Relaxed surfaces of Li3SrMnN3 (R-3)

Miller indices refer to the conventional cell with roughly a = 5.9 Å, c = 19.1 Å. A slab's termination, or an adsorbate's site, needn't be the most stable one. Unless it was free, the lattice is the bulk crystal's, which may come from another functional.

A (01-15) slab (24 Li, 8 Mn, 24 N and 8 Sr atoms), relaxed in r2SCAN:
64
Lattice="5.8222 0 0 2.9111 10.519 0 0 0 27.3954" pbc="T T F"
Li 7.12 9.763 7.809
N 6.664 7.89 8.271
Sr 2.784 4.521 8.497
Li 4.768 8.609 8.477
Li 0.73 0.517 8.687
N 2.045 2.065 8.666
Mn 5.844 6.543 8.801
N 4.175 6.683 9.087
N 4.665 0.58 9.239
Mn 2.961 0.95 9.587
Li 2.271 7.16 9.633
Sr 5.776 3.079 9.75
N 6.72 5.496 9.904
Li 6.783 9.107 9.955
N 4.924 10.002 10.019
Li 4.169 8.146 10.647
Li 4.591 5.685 10.798
N 3.765 3.887 11.148
N 7.924 8.329 11.448
Li 1.923 4.745 11.462
Sr 5.844 0.28 11.565
Li 6.542 6.78 11.6
Mn 2.901 2.438 11.651
N 1.195 2.72 12.012
N 4.621 7.118 12.37
Li 5.124 3.064 12.729
Mn 2.915 7.407 12.705
Sr 5.827 9.578 12.766
N 3.734 1.534 12.908
Li 3.885 5.073 12.939
N 2.043 5.973 13.225
Li 1.223 4.121 13.636
Li 1.687 1.701 13.755
N 3.778 10.368 14.166
Li 4.847 0.749 14.453
N 4.998 4.288 14.483
Sr 5.816 6.762 14.625
Li 3.608 2.758 14.662
Mn 2.906 8.934 14.687
N 7.022 9.223 15.021
N 1.715 3.102 15.38
Mn 5.831 3.384 15.74
Sr 2.888 5.541 15.826
Li 5.101 9.561 15.791
Li 0.987 1.077 15.929
N 3.719 8.012 15.943
N 4.967 1.935 16.243
Li 4.141 0.137 16.592
Li 7.474 8.195 16.745
N 6.719 6.339 17.373
Li 4.86 7.234 17.436
N 2.012 0.326 17.487
Sr 2.956 2.743 17.642
Mn 5.771 4.872 17.805
Li 3.549 9.182 17.758
N 4.067 5.242 18.152
N 7.468 9.658 18.304
Mn 5.799 9.798 18.59
N 6.686 3.756 18.725
Li 2.18 5.305 18.704
Sr 5.948 1.301 18.894
Li 6.875 7.732 18.914
N 4.978 8.451 19.12
Li 4.522 6.579 19.582

A (3-1-21) slab (36 Li, 12 Mn, 36 N and 12 Sr atoms), relaxed in r2SCAN:
96
Lattice="7.1644 0 0 0.0674 13.6717 0 0 0 26.7688" pbc="T T F"
Li 2.276 10.419 7.526
Li 3.778 7.545 7.72
Sr 5.464 11.318 7.844
N 0.457 9.843 7.917
Li 4.829 5.222 8.18
N 2.068 6.289 8.15
Mn 1.961 4.646 8.261
Sr 3.134 1.258 8.421
N 3.78 9.475 8.476
N 3.407 3.864 8.664
Li 1.831 8.438 8.651
N 0.571 4.019 8.958
N 4.986 6.926 9.226
Li 7.149 1.964 9.32
Mn 7.181 9.848 9.541
Mn 4.839 8.636 9.635
N 5.252 1.236 9.727
Li 1.397 12.397 9.672
Li 4.823 3.158 9.84
Li 3.273 6.09 9.765
Sr 0.174 6.443 9.997
N 6.763 11.495 10.074
N 1.434 0.887 10.328
Li 2.863 10.104 10.287
Li 6.679 13.516 10.478
N 1.098 8.911 10.564
Sr 2.076 3.478 11.014
N 2.7 12.016 11.164
N 4.469 8.889 11.325
Mn 4.734 1.235 11.398
Li 4.678 6.816 11.401
Mn 2.445 0.025 11.535
N 2.756 5.942 11.636
Li 2.516 8.024 11.576
Li 0.963 11.005 11.584
Li 6.177 3.831 11.739
N 4.417 2.902 11.916
Sr 5.048 11.441 11.931
Li 0.428 1.354 12.3
N 6.189 5.825 12.356
N 5.774 0.332 12.466
Li 4.297 4.82 12.589
Sr 6.857 8.548 12.674
N 0.397 3.323 13.042
N 2.012 0.272 13.219
Mn 2.296 6.158 13.292
Li 3.857 8.915 13.284
Li 2.336 11.864 13.305
Li 5.73 2.259 13.487
Mn 0.127 5.016 13.479
Li 0.154 12.982 13.465
N 0.41 10.902 13.551
N 2.026 7.852 13.729
Sr 2.73 2.627 14.097
Li 5.29 6.354 14.182
N 3.813 10.842 14.305
N 3.398 5.35 14.415
Li 1.995 9.821 14.47
Sr 4.606 13.406 14.84
N 5.17 8.272 14.855
Li 3.409 7.344 15.033
N 6.832 5.232 15.135
Li 1.459 0.169 15.187
Li 7.071 3.15 15.194
Mn 7.142 11.149 15.235
N 5.118 2.286 15.446
Li 4.909 4.358 15.371
Mn 4.853 9.939 15.372
N 6.954 12.83 15.606
Sr 0.346 7.696 15.756
N 1.325 2.264 16.207
Li 2.975 11.33 16.293
N 0.988 10.288 16.442
Li 6.725 1.07 16.484
N 2.892 13.352 16.697
Sr 2.251 4.732 16.775
Li 4.763 8.017 16.932
Li 6.317 5.08 17.005
N 4.335 9.939 17.043
Mn 4.749 2.538 17.136
Li 1.093 12.449 17.098
Mn 2.407 1.327 17.229
N 4.603 4.248 17.545
Li 2.437 9.211 17.451
N 1.852 7.155 17.811
Li 0.592 2.737 18.121
N 6.182 7.315 18.107
N 5.808 1.699 18.295
Sr 6.453 9.918 18.35
Mn 0.462 6.53 18.509
N 0.353 4.887 18.622
Li 4.767 5.951 18.592
N 1.967 1.332 18.854
Sr 4.192 13.528 18.927
Li 5.81 3.628 19.052
Li 0.148 0.755 19.245
